Relaxed structures from a DFT study of these cases:
- bulk tetragonal (P4mm) BaTiO3; at -1% biaxial strain in its (001) plane
- bulk fcc Pt; stress-free
- a shorted capacitor of tetragonal (P4mm) BaTiO3 (001) between Pt(001) electrodes; 17 cation planes thick, ending in BaO, at -1% biaxial strain, fcc Pt strained to fit the film, abrupt single-domain model

They can include metastable forms, forms that only their symmetry keeps from distorting, and reference structures, such as a clean host or a free molecule. Many lattices were held, and may come from another functional. Learned potentials proposed many of the starting structures, and made any amorphous part.

A periodic stack of film and electrode (9 Ba, 25 O, 10 Pt and 8 Ti atoms), relaxed in r2SCAN+rVV10 with its third lattice vector free:
52
Lattice="3.9256 0 0 0 3.9256 0 0 0 46.8256" pbc="T T T"
Ba 0 0 0.028
O 1.963 0 1.952
O 0 1.963 1.952
Ti 1.963 1.963 2.12
O 1.963 1.963 3.933
Ba 0 0 4.115
O 1.963 0 6.075
O 0 1.963 6.075
Ti 1.963 1.963 6.26
O 1.963 1.963 8.075
Ba 0 0 8.252
O 1.963 0 10.208
O 0 1.963 10.208
Ti 1.963 1.963 10.391
O 1.963 1.963 12.207
Ba 0 0 12.386
O 1.963 0 14.343
O 0 1.963 14.343
Ti 1.963 1.963 14.526
O 1.963 1.963 16.342
Ba 0 0 16.522
O 1.963 0 18.482
O 0 1.963 18.482
Ti 1.963 1.963 18.666
O 1.963 1.963 20.483
Ba 0 0 20.66
O 1.963 0 22.619
O 0 1.963 22.619
Ti 1.963 1.963 22.802
O 1.963 1.963 24.618
Ba 0 0 24.797
O 1.963 0 26.756
O 0 1.963 26.756
Ti 1.963 1.963 26.937
O 1.963 1.963 28.752
Ba 0 0 28.941
O 1.963 0 30.92
O 0 1.963 30.92
Ti 1.963 1.963 31.091
O 1.963 1.963 32.883
Ba 0 0 33.111
Pt 1.963 1.963 36.233
Pt 0 0 36.257
Pt 1.963 0 38.187
Pt 0 1.963 38.187
Pt 1.963 1.963 40.139
Pt 0 0 40.182
Pt 1.963 0 42.138
Pt 0 1.963 42.138
Pt 0 0 43.936
Pt 1.963 1.963 44.379
O 1.963 1.963 46.457
